Relaxed structures: amorphous Fe73B19W8

A learned potential made each cell by melting and quenching, and DFT then relaxed it at 0 K.

A cell of the glass, with its volume free (B18Fe71W8), relaxed in r2SCAN:
97
Lattice="10.233 0 0 0 10.233 0 0 0 10.233" pbc="T T T"
B 9.045 0.534 0.212
W 0.056 2.407 0.419
Fe 7.698 2.104 0.508
B 5.127 2.332 0.537
Fe 8.832 8.689 0.544
Fe 5.1 0.15 0.604
Fe 6.475 4.174 0.572
Fe 10.228 5.007 0.602
Fe 0.82 10.214 0.679
Fe 2.662 1.926 0.772
Fe 2.87 8.039 0.896
W 4.998 6.146 1.274
Fe 6.508 8.326 1.336
Fe 0.382 7.332 1.384
Fe 2.325 5.757 1.541
W 8.096 6.126 1.618
Fe 4.188 3.685 1.89
Fe 7.624 0.08 2.029
B 4.445 1.565 1.987
Fe 2.909 10.155 2.127
Fe 8.733 3.779 2.178
Fe 6.434 2.244 2.433
Fe 1.388 3.413 2.353
Fe 9.437 1.453 2.791
Fe 4.542 8.316 2.771
Fe 0.495 9.31 2.805
Fe 8.598 8.217 3.115
Fe 6.218 4.599 3.211
Fe 0.246 5.554 3.169
Fe 3.1 2.008 3.438
Fe 6.499 7.081 3.393
Fe 2.069 7.393 3.37
B 6.585 9.082 3.514
Fe 5.047 0.327 3.565
Fe 3.099 4.819 3.642
B 4.736 6.098 3.592
Fe 1.265 0.91 4.299
Fe 7.872 2.958 4.327
Fe 8.327 5.456 4.31
Fe 7.33 0.566 4.472
Fe 0.114 3.355 4.455
W 5.166 2.672 4.631
Fe 3.032 9.375 4.555
B 1.084 9.058 4.69
Fe 3.935 7.155 5.13
W 10.09 7.347 5.231
Fe 2.552 3.168 5.428
Fe 6.292 6.273 5.447
Fe 7.678 8.232 5.375
Fe 9.49 10.009 5.352
Fe 1.868 5.636 5.55
Fe 5.457 9.009 5.501
B 2.01 7.831 5.559
B 6.881 4.291 5.667
B 10.029 5.201 5.674
Fe 4.478 4.91 5.775
B 5.645 0.874 5.928
B 8.731 1.648 5.895
W 3.421 0.844 6.181
Fe 0.56 1.75 6.41
B 0.827 3.947 6.436
Fe 6.894 2.376 6.55
Fe 8.943 3.674 6.581
Fe 1.153 9.432 6.775
Fe 7.486 0.058 6.918
W 8.243 6.138 6.999
B 3.445 6.3 7.008
B 9.227 8.371 6.978
Fe 4.556 3.016 7.158
Fe 3.458 8.509 7.206
B 2.392 2.361 7.425
Fe 1.497 7.045 7.53
Fe 5.45 7.046 7.469
Fe 2.577 4.45 7.653
Fe 6.46 4.555 7.877
B 4.483 5.165 7.886
Fe 5.278 10.191 7.929
Fe 0.179 5.257 7.996
Fe 7.446 8.309 8.153
W 8.802 1.755 8.368
Fe 0.713 3.1 8.431
Fe 9.556 9.659 8.515
Fe 1.361 0.854 8.654
Fe 6.199 2.143 8.908
Fe 3.742 1.753 8.957
Fe 3.281 6.475 9.188
Fe 8.458 4.317 9.298
B 5.307 5.827 9.305
Fe 9.478 7.006 9.275
Fe 1.206 8.444 9.371
Fe 3.204 9.709 9.398
Fe 4.39 3.979 9.608
Fe 7.162 6.466 9.596
Fe 5.157 8.169 9.578
Fe 7.191 10.107 9.627
B 1.299 6.33 9.856
Fe 2.09 4.197 10.08

A cell of the glass, with its volume free (B20Fe75W8), relaxed in r2SCAN:
103
Lattice="10.3987 0 0 0 10.3987 0 0 0 10.3987" pbc="T T T"
B 10.281 1.102 0.058
Fe 6.381 2.966 0.051
Fe 3.824 3.756 0.235
Fe 4.47 9.6 0.16
Fe 1.159 2.81 0.383
Fe 0.99 7.818 0.355
Fe 1.845 0.362 0.739
Fe 7.689 5.537 0.724
Fe 8.967 3.21 0.836
Fe 6.723 9.738 0.892
Fe 10.252 5.703 1.041
Fe 5.748 7.464 1.023
Fe 8.718 7.977 0.974
B 7.309 1.431 1.183
B 2.1 6.36 1.188
Fe 8.94 0.109 1.251
Fe 4.966 1.364 1.273
B 2.925 2.216 1.368
B 5.566 4.344 1.356
Fe 3.049 8.327 1.653
B 0.102 1.229 1.83
Fe 2.105 4.396 1.766
Fe 4.026 5.694 1.889
W 0.75 9.32 2.543
Fe 6.618 2.936 2.555
Fe 4.961 9.403 2.634
Fe 3.155 0.564 2.8
Fe 4.137 3.298 2.81
Fe 8.437 4.924 2.894
B 8.77 9.173 2.852
Fe 8.986 2.426 3.049
Fe 0.218 4.631 3.03
Fe 6.133 5.298 3.102
Fe 1.626 6.825 3.14
Fe 9.622 7.163 3.145
W 7.15 7.692 3.131
W 1.363 2.324 3.218
W 7.032 0.34 3.271
B 4.991 1.437 3.349
Fe 4.346 7.069 3.688
Fe 9.776 0.325 3.826
Fe 2.879 8.839 4.167
B 7.589 3.627 4.358
W 2.227 4.639 4.46
Fe 5.966 2.368 4.819
Fe 5.801 8.83 4.836
Fe 4.782 4.907 4.93
B 6.008 6.665 4.89
Fe 4.408 0.24 5.031
Fe 1.74 0.411 4.992
B 0.002 1.817 5.013
Fe 3.539 2.455 5.053
Fe 7.735 5.648 5.098
W 9.733 3.908 5.196
Fe 0.068 6.274 5.215
Fe 0.491 8.633 5.213
Fe 8.255 9.451 5.198
Fe 8.275 1.683 5.255
B 8.817 7.443 5.353
B 6.55 0.412 5.537
Fe 2.391 6.799 5.594
Fe 1.444 2.681 6.268
Fe 4.627 7.34 6.257
B 4.999 3.435 6.359
Fe 10.132 0.428 6.5
Fe 7.153 3.524 6.576
Fe 7.097 7.557 6.62
Fe 2.954 8.948 6.592
Fe 3.348 4.614 6.844
Fe 5.294 1.462 7.07
Fe 0.937 5.058 7.142
Fe 5.93 9.579 7.096
Fe 2.771 0.804 7.19
B 3.552 2.633 7.173
Fe 8.867 5.646 7.182
Fe 9.307 8.495 7.229
Fe 7.849 0.618 7.338
Fe 5.879 5.501 7.252
Fe 9.466 2.748 7.489
B 1.043 9.614 7.463
Fe 0.961 7.48 7.645
Fe 3.128 6.715 7.927
B 6.912 2.309 8.349
B 4.306 10.16 8.34
Fe 5.07 3.442 8.472
Fe 0.908 1.133 8.638
Fe 2.178 3.353 8.614
Fe 5.141 8.059 8.678
Fe 7.641 4.249 8.875
B 3.668 4.986 8.934
Fe 7.301 6.712 9.003
W 2.458 9.176 9.138
W 7.71 9.091 9.151
Fe 5.971 0.691 9.295
Fe 9.975 4.494 9.294
Fe 9.672 6.906 9.298
Fe 10.161 9.563 9.39
Fe 3.547 1.488 9.529
B 10.012 2.52 9.458
Fe 8.316 1.385 9.629
Fe 1.674 5.523 9.679
Fe 5.5 5.435 9.902
Fe 3.58 6.894 10.205

A cell of the glass, with its volume free (B18Fe71W8), relaxed in r2SCAN:
97
Lattice="10.2293 0 0 0 10.2293 0 0 0 10.2293" pbc="T T T"
Fe 9.059 8.609 0.08
Fe 4.257 2.894 0.871
Fe 1.856 3.155 1.015
Fe 9.559 3.293 1.045
Fe 5.493 4.963 1.03
Fe 9.568 0.571 1.111
W 7.013 9.931 1.118
B 1.39 0.938 1.164
Fe 3.853 7.185 1.214
Fe 6.918 2.36 1.318
Fe 1.243 5.531 1.324
Fe 0.803 7.947 1.304
Fe 9.141 6.222 1.401
W 6.683 7.263 1.38
Fe 2.852 9.476 1.395
Fe 4.919 0.773 1.809
B 5.127 8.833 1.944
Fe 7.6 4.575 2.201
Fe 8.848 8.385 2.385
Fe 2.86 1.622 2.591
W 3.534 5.006 2.591
B 5.909 5.46 2.929
Fe 0.398 2.017 2.952
Fe 1.03 9.868 3.062
Fe 5.349 3.163 3.178
Fe 10.053 4.368 3.244
W 2.245 7.446 3.289
W 8.6 0.305 3.414
Fe 4.814 7.174 3.371
Fe 8.119 2.748 3.597
B 1.565 5.422 3.611
Fe 6.525 8.945 3.617
Fe 10.058 6.819 3.709
W 3.895 9.576 3.77
Fe 7.457 6.598 3.923
Fe 6.365 1.046 4.118
Fe 2.284 3.484 4.104
B 6.98 4.514 4.173
B 8.495 8.361 4.368
Fe 5.131 5.21 4.765
Fe 4.244 1.518 4.888
B 0.445 3.103 4.94
B 1.933 9.127 4.91
Fe 1.905 1.119 4.977
Fe 9.799 1.35 5.31
Fe 3 5.837 5.29
B 3.197 7.864 5.275
Fe 10.115 9.222 5.29
B 5.447 9.837 5.44
Fe 6.183 3.171 5.549
Fe 8.757 3.954 5.466
Fe 0.67 5.147 5.589
Fe 5.321 7.634 5.629
B 7.875 1.955 5.735
Fe 8.982 6.984 5.901
Fe 3.748 3.428 6.02
Fe 7.447 9.176 5.98
Fe 7.107 5.444 6.152
Fe 3.429 9.617 6.241
Fe 1.543 7.942 6.704
Fe 6.251 1.053 6.829
Fe 1.617 2.985 6.772
Fe 8.643 0.605 7.214
B 0.276 6.471 7.247
Fe 9.646 2.767 7.319
W 1.098 0.299 7.389
W 4.872 5.13 7.36
Fe 3.575 1.271 7.451
B 5.141 2.771 7.518
Fe 6.902 7.334 7.491
Fe 3.798 7.407 7.538
Fe 2.159 5.467 7.583
Fe 5.243 9.332 7.643
Fe 7.325 3.231 7.706
Fe 9.018 5.196 7.805
Fe 9.536 8.43 7.8
B 6.883 5.324 8.326
B 2.972 9.433 8.28
Fe 3.261 3.209 8.709
Fe 7.301 9.398 8.834
B 9.512 10.224 9.029
B 9.23 3.481 9.16
Fe 1.026 4.13 9.197
Fe 5.516 1.329 9.348
Fe 5.574 3.795 9.323
Fe 0.453 6.748 9.292
Fe 0.459 1.782 9.405
Fe 5.423 6.71 9.41
Fe 8.106 1.658 9.494
Fe 8.085 6.699 9.461
Fe 2.621 7.661 9.551
Fe 1.196 9.524 9.687
Fe 3.305 5.25 9.944
Fe 3.004 1.034 9.964
B 9.608 5.083 9.955
Fe 4.746 9.148 10.019
Fe 7.646 4.441 10.071

A cell of the glass, with its volume free (B20Fe75W8), relaxed in r2SCAN:
103
Lattice="10.4102 0 0 0 10.4102 0 0 0 10.4102" pbc="T T T"
Fe 3.724 0.823 0.236
W 6.922 8.326 0.196
Fe 2.007 4.739 0.301
Fe 4.261 7.199 0.411
Fe 9.992 1.019 0.474
Fe 0.418 9.026 0.608
Fe 1.688 7.047 0.73
Fe 7.286 0.759 0.753
Fe 6.421 3.113 0.827
B 1.724 0.237 0.884
B 0.453 3.179 0.868
Fe 6.414 5.828 0.885
Fe 4.05 3.117 0.978
Fe 5.031 9.589 1.058
Fe 8.802 2.899 1.179
Fe 8.946 6.725 1.194
Fe 8.748 9.241 1.579
Fe 10.266 4.885 1.796
Fe 4.007 5.311 2.139
B 1.714 5.738 2.302
W 2.705 9.047 2.299
Fe 1.982 3.727 2.399
Fe 2.8 1.299 2.508
Fe 5.417 1.476 2.45
Fe 7.848 4.626 2.484
Fe 5.205 7.63 2.618
Fe 0.26 10.247 2.615
Fe 0.301 2.133 2.673
Fe 6.736 9.517 2.762
Fe 8.273 1.166 2.923
W 0.225 7.483 2.916
B 3.776 3.13 3.019
B 6.168 5.827 2.968
B 4.626 9.882 3.122
Fe 5.689 3.906 3.237
Fe 7.712 7.238 3.206
B 9.266 5.738 3.6
Fe 2.938 6.824 3.555
B 1.259 0.821 4.131
Fe 9.336 3.481 4.051
Fe 8.744 9.432 4.19
W 0.937 5.183 4.406
Fe 3.136 0 4.532
Fe 1.941 2.633 4.528
Fe 3.56 4.528 4.626
Fe 4.453 2.205 4.673
Fe 7.037 2.618 4.697
Fe 0.758 9.324 4.651
W 6.008 0.308 4.775
Fe 5.332 6.116 4.843
Fe 4.578 8.454 4.791
B 1.193 7.273 4.941
B 2.543 8.443 4.949
Fe 7.533 5.19 5.013
Fe 9.692 1.19 5.066
Fe 9.328 7.04 5.437
B 5.434 3.918 5.474
Fe 7.094 8.243 5.484
B 9.516 4.84 5.689
Fe 2.886 6.633 6.05
B 3.944 0.81 6.23
B 2.295 4.642 6.267
W 1.522 0.762 6.467
W 0.524 3.312 6.541
Fe 8.437 2.994 6.588
Fe 3.268 2.823 6.731
Fe 0.97 8.224 6.673
Fe 9.518 9.615 6.701
B 7.278 6.566 6.813
Fe 7.666 0.614 6.853
Fe 5.695 2.081 6.886
Fe 0.619 5.902 7.034
Fe 5.176 7.347 6.955
Fe 5.434 9.888 6.954
W 3.116 9.142 7.082
Fe 4.285 5.006 7.22
Fe 6.55 4.392 7.276
Fe 8.793 5.157 7.629
Fe 9.051 7.492 7.838
Fe 9.808 1.399 7.946
Fe 7.126 8.671 7.969
B 1.614 2.209 8.238
Fe 3.611 0.918 8.313
Fe 2.167 4.298 8.412
Fe 2.536 6.786 8.706
Fe 6.475 6.281 8.805
B 4.528 6.675 8.759
Fe 0.633 8.329 8.855
Fe 7.654 2.444 9.005
Fe 4.893 2.815 9.036
Fe 4.843 8.729 9.044
Fe 1.2 0.255 9.098
Fe 6.115 0.47 9.095
Fe 10.269 3.488 9.245
Fe 8.745 10.049 9.279
B 6.328 4.309 9.476
Fe 0.023 6.029 9.576
B 8.281 6.668 9.624
Fe 4.353 4.983 9.855
B 9.19 8.104 9.985
Fe 2.729 9.068 10.02
Fe 8.264 4.673 10.148
Fe 1.951 2.276 10.336
